Relaxed structures from a DFT study of the I2 stacking fault on (0001) in a random wurtzite Ga0.833In0.167N alloy

They can include metastable forms and reference structures, such as a clean host or a free molecule. Learned potentials proposed many of the starting structures, and made any amorphous part.

The alloy (Ga60In12N72), relaxed in r2SCAN:
144
Lattice="9.7282 -5.6166 0 0 11.2332 0 0 1.8722 15.8341" pbc="T T T"
Ga 1.68 0.975 0.248
Ga 9.706 -1.885 0.278
Ga 3.341 -1.834 0.299
Ga 8.051 0.915 0.319
Ga 4.877 0.952 0.318
In 9.694 3.78 0.274
In 1.632 6.524 0.337
Ga 6.5 -1.835 0.37
Ga 3.231 3.701 0.365
Ga 6.456 3.745 0.357
Ga 4.878 6.586 0.384
Ga 8.074 6.553 0.356
N 9.712 -1.703 2.217
N 1.755 1.004 2.171
N 3.406 9.3 2.246
N 6.524 -1.86 2.342
N 4.894 0.93 2.29
N 8.07 0.946 2.291
N 6.462 3.718 2.323
N 3.233 3.752 2.339
N 7.996 6.468 2.308
N 4.862 6.556 2.336
N 9.598 3.697 2.393
N 1.621 6.604 2.486
In 0.01 1.913 2.943
Ga 3.295 1.865 2.933
Ga 1.605 4.693 2.949
Ga 4.869 4.694 2.92
Ga 4.916 -0.929 2.959
Ga 8.108 -0.888 2.959
Ga 6.475 1.87 2.959
Ga 9.648 1.865 2.992
Ga 8.036 4.652 3.015
Ga 3.299 7.504 2.978
Ga 6.466 7.496 2.97
In 1.669 10.279 2.981
N 4.879 -0.934 4.932
N 8.105 -0.914 4.939
N 3.235 1.696 4.881
N 6.446 1.875 4.934
N 9.554 1.945 4.926
N 1.489 4.586 4.864
N 4.964 4.755 4.867
N 3.367 7.569 4.92
N 8.105 4.693 4.988
N 6.528 7.52 4.962
N 0.037 1.852 5.069
N 1.629 10.264 5.108
Ga 9.681 -1.893 5.627
Ga 6.496 -1.834 5.562
Ga 4.863 0.911 5.577
Ga 8.046 0.949 5.612
In 3.258 3.7 5.608
Ga 9.711 3.741 5.628
Ga 6.476 3.751 5.56
In 1.588 6.576 5.578
Ga 4.906 6.572 5.566
Ga 8.136 6.56 5.584
Ga 3.29 9.372 5.635
Ga 1.637 0.894 5.674
N 6.481 -1.697 7.521
N 4.832 0.969 7.548
N 6.339 3.713 7.504
N 4.727 6.477 7.528
N 8.252 6.611 7.505
N 1.671 0.908 7.636
N 8.084 0.964 7.593
N 0.002 3.746 7.587
N 0.137 9.249 7.575
N 3.27 9.323 7.593
N 3.194 3.717 7.744
N 1.571 6.496 7.709
Ga 4.833 -0.879 8.165
Ga 8.133 -0.911 8.205
Ga 0.073 1.88 8.233
Ga 6.44 1.896 8.183
In 8.119 4.639 8.246
Ga 3.175 7.451 8.225
In 6.479 7.517 8.197
Ga 9.713 1.83 8.286
Ga 3.249 1.856 8.297
Ga 1.583 4.65 8.303
Ga 4.806 4.666 8.262
Ga 1.667 10.26 8.251
N 4.741 -0.839 10.092
N 6.478 2.075 10.134
N 8.222 -1.023 10.164
N 0.075 1.828 10.209
N 4.866 4.728 10.238
N 3.08 7.391 10.172
N 1.619 10.268 10.239
N 9.68 1.844 10.261
N 3.256 1.89 10.262
N 1.59 4.632 10.255
N 6.625 7.415 10.325
N 8.156 4.68 10.372
In 6.507 0.065 10.824
Ga 3.188 5.57 10.847
In 4.813 8.412 10.83
Ga 8.219 -2.856 10.862
Ga 3.204 0.028 10.875
Ga 1.636 2.793 10.897
Ga 8.107 2.822 10.906
Ga 4.856 2.865 10.878
Ga 0.011 5.588 10.895
Ga 6.523 5.573 10.921
Ga 1.569 8.399 10.886
Ga 0.043 11.228 10.914
N 8.251 -2.877 12.812
N 3.262 0.028 12.848
N 3.106 5.527 12.791
N 9.686 -0.025 12.871
N 6.489 0.17 12.94
N 1.637 2.791 12.871
N 4.869 2.844 12.856
N 8.105 2.793 12.861
N 6.593 5.535 12.858
N 1.605 8.404 12.874
N 4.744 8.496 12.924
N 0.056 11.22 12.898
Ga 1.664 0.944 13.504
Ga 4.856 0.997 13.536
Ga 0.039 3.725 13.527
Ga 3.237 3.724 13.499
Ga 6.51 3.714 13.533
Ga 9.707 3.719 13.474
Ga 1.582 6.509 13.487
Ga 8.143 6.529 13.485
Ga 3.195 9.415 13.525
In 6.536 -1.846 13.568
Ga 8.125 0.974 13.551
In 4.83 6.496 13.57
N 9.596 3.661 15.402
N 1.631 6.39 15.441
N 7.938 6.644 15.429
N 9.713 -1.903 15.513
N 8.101 0.932 15.51
N 1.767 0.999 15.459
N 4.92 0.982 15.505
N 3.294 3.76 15.467
N 6.469 3.762 15.506
N 3.353 9.444 15.473
N 6.49 -1.831 15.689
N 4.826 6.567 15.697

The alloy (Ga60In12N72), relaxed in r2SCAN:
144
Lattice="9.7282 -5.6166 0 0 11.2332 0 1.6214 -0.9361 15.8302" pbc="T T T"
Ga 9.707 -1.885 0.279
Ga 3.337 -1.832 0.297
Ga 8.05 0.918 0.32
Ga 1.676 0.976 0.252
Ga 4.877 0.953 0.316
In 9.686 3.781 0.28
In 1.631 6.524 0.335
Ga 6.501 -1.833 0.37
Ga 3.23 3.698 0.37
Ga 6.455 3.742 0.36
Ga 4.878 6.584 0.387
Ga 8.072 6.551 0.359
N 3.409 -1.933 2.243
N 9.713 -1.702 2.218
N 1.753 1.006 2.177
N 6.527 -1.859 2.343
N 4.895 0.931 2.286
N 8.071 0.95 2.292
N 6.463 3.716 2.325
N 3.231 3.751 2.347
N 7.996 6.467 2.314
N 4.862 6.553 2.341
N 9.597 3.699 2.4
N 1.623 6.605 2.482
Ga 3.298 1.86 2.933
Ga 4.87 4.691 2.922
In 9.735 -3.7 2.951
In 1.674 -0.956 2.978
Ga 4.916 -0.927 2.956
Ga 8.11 -0.885 2.959
Ga 6.473 1.869 2.962
Ga 9.655 1.864 2.992
Ga 1.6 4.7 2.952
Ga 8.033 4.651 3.024
Ga 3.298 7.506 2.978
Ga 6.465 7.498 2.971
N 4.881 -0.932 4.925
N 8.108 -0.905 4.936
N 3.242 1.684 4.88
N 6.441 1.871 4.935
N 9.573 1.943 4.922
N 1.478 4.599 4.87
N 4.965 4.744 4.871
N 3.369 7.573 4.919
N 6.523 -3.709 4.967
N 8.102 4.689 5.002
N 9.76 -3.757 5.08
N 1.645 10.257 5.104
Ga 8.128 -4.67 5.589
Ga 9.674 -1.88 5.643
Ga 6.497 -1.817 5.553
Ga 4.866 0.898 5.599
Ga 8.052 0.965 5.601
In 3.242 3.69 5.584
Ga 6.472 3.736 5.575
Ga 9.725 3.74 5.613
In 1.604 6.582 5.608
Ga 4.898 6.562 5.557
Ga 3.311 -1.862 5.65
Ga 1.638 0.887 5.658
N 8.225 -4.614 7.519
N 6.49 -1.66 7.502
N 6.328 3.682 7.531
N 4.713 6.446 7.512
N 3.314 -1.911 7.619
N 9.707 -1.847 7.617
N 1.659 0.892 7.608
N 4.833 0.943 7.581
N 8.103 1.013 7.566
N 9.893 3.637 7.552
N 3.15 3.681 7.71
N 1.614 6.508 7.748
In 6.431 -3.682 8.139
Ga 9.801 -3.74 8.208
Ga 8.11 -0.837 8.197
Ga 6.445 1.862 8.224
Ga 4.756 4.624 8.221
In 8.132 4.623 8.205
Ga 1.693 10.253 8.231
Ga 4.868 -0.893 8.25
Ga 3.227 1.829 8.278
Ga 9.745 1.847 8.276
Ga 1.585 4.652 8.323
Ga 3.225 7.459 8.285
N 8.102 -0.732 10.144
N 9.856 -3.834 10.169
N 6.357 -3.645 10.242
N 4.873 -0.904 10.229
N 3.227 1.816 10.233
N 6.475 1.912 10.207
N 9.763 1.873 10.237
N 4.698 4.584 10.17
N 1.693 10.244 10.205
N 1.579 4.646 10.287
N 8.245 4.599 10.331
N 3.242 7.467 10.261
In 8.155 -2.734 10.846
Ga 4.812 2.758 10.838
Ga 9.84 -5.668 10.86
Ga 4.809 -2.756 10.908
Ga 3.252 -0.018 10.886
Ga 9.732 0.033 10.88
Ga 6.473 0.057 10.868
Ga 8.145 2.747 10.884
Ga 1.647 2.774 10.895
Ga 3.194 5.594 10.897
In 6.435 5.58 10.858
Ga 1.64 8.41 10.887
N 9.868 -5.683 12.81
N 6.485 0.036 12.847
N 9.729 -0.003 12.841
N 4.729 2.717 12.783
N 8.216 2.716 12.826
N 4.869 -2.766 12.873
N 3.251 -0.016 12.862
N 1.585 2.783 12.871
N 3.229 5.599 12.882
N 1.66 8.409 12.877
N 8.117 -2.63 12.96
N 6.365 5.676 12.95
Ga 3.266 -1.861 13.505
Ga 6.475 -1.808 13.538
Ga 9.755 -1.824 13.547
Ga 1.656 0.917 13.525
Ga 4.853 0.914 13.493
Ga 8.13 0.903 13.52
Ga 3.209 3.701 13.486
Ga 9.755 3.719 13.473
Ga 1.599 6.532 13.469
Ga 4.818 6.61 13.531
In 8.156 -4.651 13.571
In 6.457 3.672 13.571
N 11.216 0.856 15.397
N 3.254 3.58 15.44
N 9.554 3.834 15.421
N 9.726 -1.871 15.508
N 3.377 -1.808 15.46
N 6.54 -1.825 15.505
N 1.603 0.905 15.513
N 4.911 0.95 15.463
N 8.09 0.953 15.496
N 4.974 6.637 15.476
N 8.112 -4.638 15.692
N 6.447 3.754 15.698

The alloy (Ga60In12N72), relaxed in r2SCAN:
144
Lattice="9.7282 -5.6166 0 0 11.2332 0 -1.6214 -0.9361 15.8326" pbc="T T T"
Ga 1.678 0.973 0.248
Ga 3.337 -1.837 0.299
Ga 8.048 0.916 0.318
Ga 4.88 0.955 0.317
Ga -0.022 3.733 0.279
In 9.693 3.775 0.275
In 1.637 6.524 0.341
Ga 8.071 -4.684 0.356
Ga 6.5 -1.833 0.368
Ga 3.236 3.701 0.369
Ga 6.453 3.74 0.359
Ga 4.877 6.581 0.387
N 3.404 -1.934 2.246
N 1.755 1.005 2.173
N -0.017 3.914 2.219
N 7.994 -4.768 2.309
N 6.524 -1.86 2.339
N 4.895 0.932 2.288
N 8.069 0.947 2.288
N 6.46 3.715 2.323
N 3.234 3.753 2.345
N 4.859 6.552 2.34
N -0.13 9.312 2.393
N 1.622 6.604 2.491
In 0.007 1.913 2.943
Ga 3.296 1.865 2.933
Ga 4.871 4.691 2.928
Ga 6.465 -3.736 2.967
In 1.668 -0.953 2.981
Ga 4.918 -0.927 2.954
Ga 8.105 -0.887 2.958
Ga 6.476 1.866 2.961
Ga 8.035 4.649 3.015
Ga 1.602 4.693 2.953
Ga -0.08 7.481 2.993
Ga 3.299 7.506 2.984
N 4.885 -0.927 4.924
N 8.098 -0.913 4.934
N 3.235 1.697 4.883
N 6.451 1.867 4.931
N 1.48 4.586 4.871
N 4.972 4.749 4.877
N -0.172 7.562 4.926
N 3.37 7.578 4.928
N 6.526 -3.711 4.959
N 8.106 4.687 4.987
N 1.629 -0.962 5.108
N 0.027 1.855 5.069
Ga 8.128 -4.679 5.58
Ga 3.299 -1.84 5.632
Ga 6.493 -1.832 5.565
Ga 4.866 0.913 5.582
Ga 8.051 0.944 5.615
Ga -0.067 3.726 5.628
In 3.254 3.701 5.603
Ga 6.487 3.732 5.563
In 1.591 6.58 5.579
Ga 4.909 6.571 5.565
Ga -0.012 9.358 5.628
Ga 1.63 0.902 5.672
N 8.232 -4.638 7.5
N 6.475 -1.697 7.526
N 6.363 3.667 7.507
N 4.73 6.469 7.525
N 3.29 -1.862 7.588
N 1.653 0.931 7.634
N 4.835 0.979 7.552
N 8.104 0.957 7.592
N -0.041 3.749 7.588
N 0.154 9.25 7.576
N 3.189 3.727 7.743
N 1.59 6.505 7.714
In 6.471 -3.718 8.203
Ga 1.672 -0.949 8.245
Ga 4.856 -0.853 8.199
Ga 8.102 -0.901 8.243
Ga 0.035 1.883 8.231
Ga 6.464 1.851 8.216
Ga 4.838 4.639 8.226
In 8.126 4.623 8.246
Ga 3.193 7.5 8.191
Ga 3.243 1.864 8.288
Ga 1.552 4.644 8.27
Ga 0.001 7.447 8.29
N 4.86 -0.736 10.145
N 3.122 7.581 10.115
N 8.071 -0.96 10.227
N 1.63 -0.913 10.229
N -0.018 1.828 10.205
N 6.532 1.874 10.192
N 1.441 4.569 10.205
N 5.017 4.609 10.181
N 6.598 -3.834 10.327
N 3.242 1.899 10.252
N -0.02 7.46 10.267
N 8.172 4.626 10.372
Ga 4.917 2.767 10.843
In 3.21 5.58 10.793
Ga 8.143 -2.826 10.905
In 4.863 -2.728 10.872
Ga 0.025 -0.003 10.907
Ga 3.23 0.048 10.882
Ga 6.495 0.034 10.852
Ga 1.571 2.751 10.854
Ga 8.122 2.772 10.93
Ga -0.054 5.588 10.902
Ga 6.567 5.555 10.917
Ga 1.576 8.458 10.868
N 6.493 -0.002 12.821
N 1.49 2.715 12.796
N 4.987 2.731 12.794
N 1.637 8.459 12.844
N 8.082 -2.822 12.881
N 0.02 -0.007 12.88
N 3.244 0.034 12.857
N 8.148 2.776 12.909
N 6.605 5.539 12.855
N -0.013 5.594 12.885
N 3.132 5.682 12.895
N 4.862 -2.625 12.977
Ga 8.139 -4.698 13.528
Ga 6.511 -1.822 13.542
Ga 1.617 0.918 13.511
Ga 4.893 0.911 13.503
Ga 8.088 0.902 13.481
Ga -0.026 3.701 13.5
Ga 6.516 3.71 13.494
Ga 1.583 6.604 13.511
Ga 0.033 9.368 13.496
Ga 3.225 -1.804 13.55
In 3.225 3.683 13.551
In 4.9 6.588 13.583
N 7.976 0.846 15.407
N 6.312 3.826 15.435
N 8.089 -4.711 15.516
N 6.481 -1.873 15.504
N 0.141 -1.812 15.454
N 3.293 -1.824 15.513
N 1.672 0.951 15.475
N 4.849 0.955 15.485
N 0.014 3.581 15.451
N 1.737 6.634 15.463
N 4.865 -4.64 15.7
N 3.207 3.756 15.683

The alloy (Ga60In12N72), relaxed in r2SCAN:
144
Lattice="9.7282 -5.6166 0 0 11.2332 0 1.6214 0.9361 15.831" pbc="T T T"
Ga 1.674 0.971 0.243
Ga 9.686 -1.897 0.28
Ga 3.346 -1.83 0.298
Ga 8.051 0.905 0.3
Ga 4.882 0.958 0.32
In 9.702 3.769 0.274
In 1.634 6.513 0.347
Ga 8.068 6.545 0.349
Ga 6.498 -1.84 0.37
Ga 3.232 3.699 0.361
Ga 6.459 3.741 0.36
Ga 4.88 6.582 0.399
N 9.703 -1.704 2.218
N 1.752 1.004 2.166
N 3.408 9.302 2.247
N 6.525 -1.864 2.341
N 4.895 0.93 2.289
N 8.071 0.941 2.278
N 6.462 3.714 2.324
N 3.235 3.752 2.34
N 7.992 6.467 2.306
N 4.865 6.553 2.349
N 9.598 3.695 2.391
N 1.623 6.604 2.492
In 9.734 -3.705 2.941
Ga 3.295 1.862 2.927
Ga 1.6 4.693 2.944
Ga 4.872 4.69 2.927
Ga 4.919 -0.929 2.958
Ga 8.104 -0.888 2.962
Ga 6.477 1.865 2.955
Ga 9.649 1.862 2.986
Ga 8.034 4.649 3.013
Ga 3.301 7.506 2.982
Ga 6.467 7.496 2.98
In 1.669 10.28 2.975
N 4.884 -0.935 4.929
N 8.103 -0.912 4.94
N 3.236 1.687 4.876
N 6.445 1.866 4.927
N 9.559 1.946 4.917
N 1.485 4.592 4.861
N 4.97 4.749 4.877
N 3.373 7.573 4.925
N 8.1 4.69 4.987
N 6.525 7.523 4.976
N 9.761 -3.757 5.066
N 1.63 10.267 5.1
Ga 9.68 -1.885 5.631
Ga 6.496 -1.824 5.575
Ga 4.863 0.904 5.583
Ga 8.05 0.954 5.603
In 3.252 3.693 5.586
Ga 6.479 3.73 5.566
Ga 9.713 3.744 5.614
In 1.593 6.582 5.58
Ga 4.902 6.565 5.576
Ga 8.137 6.558 5.581
Ga 3.293 9.382 5.633
Ga 1.631 0.897 5.667
N 6.487 -1.675 7.544
N 6.344 3.657 7.515
N 4.72 6.454 7.548
N 8.255 6.608 7.501
N 9.737 -1.845 7.594
N 1.653 0.92 7.625
N 4.825 0.952 7.556
N 8.104 0.982 7.571
N 9.867 3.645 7.556
N 3.27 9.349 7.588
N 3.184 3.698 7.714
N 1.594 6.52 7.715
Ga 9.79 -3.713 8.23
Ga 4.825 -0.881 8.208
Ga 8.149 -0.867 8.211
Ga 6.447 1.832 8.215
Ga 4.806 4.608 8.24
In 8.109 4.629 8.227
Ga 3.189 7.494 8.236
In 6.477 7.52 8.165
Ga 1.651 10.279 8.24
Ga 3.237 1.845 8.287
Ga 9.728 1.852 8.275
Ga 1.613 4.672 8.295
N 9.772 -3.725 10.206
N 4.711 -0.856 10.156
N 8.271 -0.847 10.165
N 6.488 1.812 10.19
N 3.224 1.85 10.248
N 9.713 1.894 10.241
N 4.877 4.503 10.193
N 1.673 4.692 10.245
N 3.109 7.581 10.181
N 1.567 10.318 10.221
N 6.615 7.417 10.272
N 8.102 4.634 10.351
Ga 9.801 -1.855 10.85
In 6.492 -1.792 10.854
Ga 1.62 0.932 10.877
Ga 4.843 0.957 10.867
Ga 8.129 0.961 10.871
Ga 3.239 3.695 10.877
Ga 6.495 3.655 10.875
Ga 9.73 3.734 10.902
In 4.811 6.516 10.885
Ga 8.197 6.519 10.86
Ga 1.586 6.558 10.86
Ga 3.171 9.405 10.863
N 9.876 -1.797 12.806
N 4.867 0.94 12.836
N 6.491 3.579 12.82
N 1.618 6.548 12.832
N 8.232 6.502 12.778
N 1.645 0.932 12.863
N 8.12 0.921 12.85
N 3.27 3.724 12.852
N 9.731 3.725 12.863
N 3.199 9.384 12.851
N 6.361 -1.766 12.965
N 4.723 6.631 13.004
Ga 3.272 0.011 13.476
Ga 9.747 0.023 13.492
Ga 6.481 0.07 13.544
Ga 1.658 2.798 13.507
Ga 4.866 2.778 13.499
Ga 8.129 2.776 13.512
Ga 3.186 5.576 13.523
Ga 9.762 5.594 13.483
Ga 1.603 8.398 13.458
In 8.137 -2.766 13.551
In 6.487 5.58 13.556
Ga 4.802 8.489 13.555
N 3.387 0.058 15.439
N 11.227 2.714 15.389
N 9.568 5.693 15.43
N 9.708 -0.016 15.467
N 6.55 0.056 15.508
N 1.598 2.77 15.5
N 4.911 2.818 15.466
N 8.093 2.828 15.49
N 3.23 5.438 15.468
N 4.976 8.503 15.497
N 8.106 -2.772 15.677
N 6.456 5.631 15.691

The alloy (Ga60In12N72), relaxed in r2SCAN:
144
Lattice="9.7282 -5.6166 0 0 11.2332 0 -1.6214 0.9361 15.8317" pbc="T T T"
Ga 3.364 -1.851 0.276
Ga 4.885 0.941 0.302
Ga 8.055 0.925 0.319
Ga 1.691 0.961 0.261
Ga -0.023 3.736 0.278
In 1.651 6.524 0.321
In -0.015 9.387 0.29
Ga 6.509 -1.836 0.377
Ga 3.229 3.691 0.361
Ga 6.455 3.742 0.357
Ga 8.074 6.549 0.356
Ga 4.887 6.573 0.399
N 3.417 -1.944 2.229
N 1.761 0.997 2.181
N -0.015 3.919 2.216
N 6.53 -1.862 2.346
N 4.898 0.921 2.277
N 8.074 0.949 2.29
N 3.233 3.747 2.34
N 6.459 3.713 2.322
N 4.865 6.549 2.348
N 7.992 6.469 2.311
N -0.125 9.313 2.404
N 1.629 6.606 2.473
In 0.011 1.914 2.933
Ga 3.303 1.858 2.93
Ga 1.605 4.698 2.943
Ga 4.871 4.687 2.928
In 1.682 -0.963 2.977
Ga 4.921 -0.933 2.955
Ga 8.111 -0.885 2.961
Ga 6.474 1.865 2.954
Ga 8.034 4.649 3.011
Ga -0.072 7.479 2.991
Ga 3.303 7.501 2.982
Ga 6.468 7.496 2.979
N 4.882 -0.935 4.926
N 8.106 -0.911 4.94
N 3.239 1.687 4.878
N 6.443 1.867 4.925
N 1.484 4.597 4.86
N 4.968 4.748 4.88
N -0.165 7.561 4.921
N 3.371 7.573 4.927
N 6.524 -3.711 4.976
N 8.098 4.69 4.982
N 0.033 1.862 5.059
N 1.632 10.266 5.102
Ga 8.139 -4.677 5.575
Ga 3.295 -1.851 5.637
Ga 6.497 -1.824 5.569
Ga 4.866 0.902 5.585
Ga 8.048 0.956 5.602
Ga -0.047 3.73 5.631
In 3.247 3.693 5.586
Ga 6.482 3.731 5.567
In 1.594 6.581 5.591
Ga 4.903 6.565 5.577
Ga -0.021 9.364 5.611
Ga 1.628 0.899 5.661
N 8.255 -4.63 7.494
N 6.489 -1.673 7.536
N 6.35 3.661 7.515
N 3.271 -1.882 7.594
N 1.644 0.922 7.619
N 4.828 0.95 7.559
N 8.095 0.987 7.569
N 0.006 3.767 7.596
N 4.721 6.457 7.551
N 0.123 9.27 7.551
N 3.171 3.696 7.715
N 1.587 6.519 7.726
In 6.487 -3.708 8.157
Ga 4.835 -0.884 8.215
Ga 8.15 -0.863 8.204
Ga 6.443 1.842 8.224
Ga 0.05 1.899 8.241
Ga 4.8 4.599 8.223
Ga 3.186 7.493 8.237
Ga 1.64 10.282 8.225
Ga 3.233 1.836 8.275
In 8.104 4.641 8.257
Ga 1.6 4.668 8.311
Ga -0.012 7.479 8.266
N 8.282 -0.832 10.149
N 4.74 -0.869 10.17
N 3.222 1.824 10.227
N 6.479 1.836 10.208
N 0.023 1.88 10.224
N 4.861 4.482 10.166
N -0.036 7.536 10.225
N 3.106 7.575 10.187
N 1.551 10.319 10.195
N 6.635 -3.805 10.26
N 1.651 4.686 10.275
N 8.091 4.662 10.389
Ga 3.158 -1.815 10.826
In 4.833 6.498 10.821
Ga 1.554 6.579 10.847
Ga 8.178 -4.698 10.944
In 6.534 -1.795 10.875
Ga 1.613 0.925 10.861
Ga 4.843 0.951 10.875
Ga 8.121 0.97 10.858
Ga 0.042 3.743 10.874
Ga 3.231 3.666 10.851
Ga 6.474 3.686 10.9
Ga -0.006 9.364 10.912
N 3.123 -1.78 12.779
N 1.619 0.928 12.834
N 8.099 0.943 12.829
N 3.248 3.578 12.803
N 0.024 3.722 12.847
N 1.484 6.63 12.807
N 8.144 -4.681 12.92
N 4.884 0.919 12.851
N 6.465 3.723 12.862
N 4.95 6.491 12.913
N -0.031 9.376 12.884
N 6.643 -1.777 12.992
Ga 0.039 0 13.505
Ga 3.241 0.04 13.488
Ga 6.51 0.058 13.548
Ga 1.623 2.767 13.486
Ga 4.874 2.775 13.515
Ga 8.083 2.793 13.461
Ga -0.041 5.59 13.467
Ga 6.516 5.592 13.513
Ga 1.587 8.467 13.477
Ga 8.162 -2.819 13.567
In 4.854 -2.747 13.571
In 3.176 5.566 13.56
N 7.987 2.723 15.392
N 0.008 5.452 15.426
N 1.764 8.485 15.432
N 8.107 -2.845 15.546
N 0.16 0.049 15.46
N 3.318 0.032 15.467
N 6.476 0.01 15.509
N 1.674 2.811 15.458
N 4.85 2.828 15.492
N 6.338 5.689 15.458
N 4.863 -2.766 15.694
N 3.201 5.626 15.692

The alloy (Ga60In12N72), relaxed in r2SCAN:
144
Lattice="9.7282 -5.6166 0 0 11.2332 0 0 -1.8722 15.8336" pbc="T T T"
Ga 1.688 0.963 0.246
Ga 8.073 -4.683 0.347
Ga 3.341 -1.854 0.3
Ga 9.709 -1.894 0.282
Ga 8.047 0.912 0.312
Ga 4.88 0.954 0.326
In 9.693 3.774 0.265
In 1.618 6.514 0.338
Ga 6.502 -1.845 0.377
Ga 3.233 3.7 0.35
Ga 6.451 3.757 0.361
Ga 4.878 6.58 0.389
N 3.406 -1.943 2.247
N 9.715 -1.705 2.219
N 1.759 0.999 2.168
N 7.994 -4.766 2.303
N 6.527 -1.868 2.346
N 4.895 0.928 2.293
N 8.071 0.943 2.285
N 6.459 3.72 2.324
N 3.236 3.751 2.332
N 4.864 6.55 2.34
N 9.595 3.695 2.384
N 1.62 6.602 2.485
In 0.011 1.909 2.936
Ga 3.297 1.862 2.929
Ga 1.605 4.693 2.946
Ga 4.87 4.691 2.929
Ga 6.467 -3.741 2.977
In 1.669 -0.959 2.973
Ga 4.918 -0.933 2.956
Ga 8.109 -0.89 2.958
Ga 6.475 1.868 2.956
Ga 9.649 1.864 2.987
Ga 8.034 4.65 3.012
Ga 3.3 7.498 2.982
N 4.883 -0.935 4.927
N 8.105 -0.911 4.936
N 3.236 1.69 4.877
N 6.444 1.869 4.929
N 9.56 1.949 4.917
N 1.487 4.595 4.862
N 4.968 4.749 4.88
N 3.372 7.57 4.925
N 6.525 -3.713 4.971
N 8.101 4.691 4.985
N 1.63 -0.966 5.099
N 0.035 1.86 5.063
Ga 8.137 -4.673 5.577
Ga 3.293 -1.853 5.631
Ga 9.679 -1.885 5.628
Ga 6.498 -1.827 5.567
Ga 4.863 0.903 5.582
Ga 8.05 0.955 5.601
In 3.249 3.694 5.592
Ga 6.481 3.734 5.569
Ga 9.712 3.746 5.615
In 1.591 6.583 5.582
Ga 4.904 6.567 5.578
Ga 1.632 0.897 5.666
N 8.256 -4.62 7.495
N 6.49 -1.681 7.531
N 6.35 3.667 7.521
N 3.272 -1.887 7.585
N 1.655 0.919 7.625
N 4.825 0.949 7.557
N 8.102 0.983 7.57
N 0.001 3.771 7.591
N 4.723 6.461 7.55
N 0.137 9.265 7.557
N 3.174 3.702 7.721
N 1.588 6.523 7.715
In 6.485 -3.71 8.176
Ga 1.656 -0.957 8.239
Ga 4.836 -0.892 8.201
Ga 8.141 -0.868 8.209
Ga 6.445 1.837 8.207
Ga 0.062 1.904 8.229
Ga 4.8 4.612 8.234
In 8.119 4.644 8.238
Ga 3.185 7.492 8.235
Ga 3.237 1.846 8.288
Ga 9.723 1.858 8.277
Ga 1.594 4.676 8.298
N 4.74 -0.886 10.147
N 1.584 -0.922 10.218
N 8.252 -0.844 10.161
N 6.48 1.827 10.18
N 0.053 1.89 10.202
N 9.701 1.907 10.246
N 4.861 4.507 10.184
N 1.628 4.7 10.25
N 3.099 7.573 10.179
N 6.632 -3.822 10.283
N 3.231 1.854 10.254
N 8.129 4.667 10.366
Ga 4.849 0.929 10.845
Ga 6.503 3.682 10.837
Ga 8.22 -4.688 10.91
Ga 3.189 -1.838 10.856
In 6.508 -1.811 10.907
Ga 1.627 0.923 10.869
Ga 8.111 0.967 10.858
Ga 0.034 3.748 10.86
Ga 3.204 3.717 10.856
In 4.813 6.52 10.868
Ga 1.568 6.568 10.871
Ga 0.018 9.359 10.919
N 3.249 -1.874 12.833
N 9.719 -1.876 12.829
N 4.882 0.778 12.796
N 1.655 0.912 12.843
N 8.089 0.925 12.832
N 6.575 3.676 12.756
N 3.109 3.819 12.817
N 8.283 -4.601 12.858
N 1.573 6.568 12.856
N 0.036 9.352 12.895
N 6.505 -1.881 13.035
N 4.736 6.638 12.977
Ga 9.693 -0.021 13.444
Ga 0.06 -0.014 13.534
Ga 3.256 -0.032 13.483
Ga 1.585 2.777 13.471
In 4.827 2.778 13.533
Ga 8.125 2.792 13.469
Ga 3.173 5.649 13.525
In 6.526 5.648 13.542
Ga 1.658 8.424 13.489
Ga 4.847 -2.761 13.578
Ga 8.148 -2.789 13.553
Ga 6.503 -0.005 13.555
N 1.771 -2.759 15.449
N 9.591 -0.088 15.379
N 1.625 2.641 15.429
N 7.94 2.893 15.419
N 9.722 -5.656 15.519
N 4.919 -2.766 15.537
N 8.104 -2.825 15.513
N 3.297 0.009 15.457
N 6.468 0.039 15.521
N 3.346 5.671 15.473
N 6.486 -5.581 15.672
N 4.826 2.829 15.67
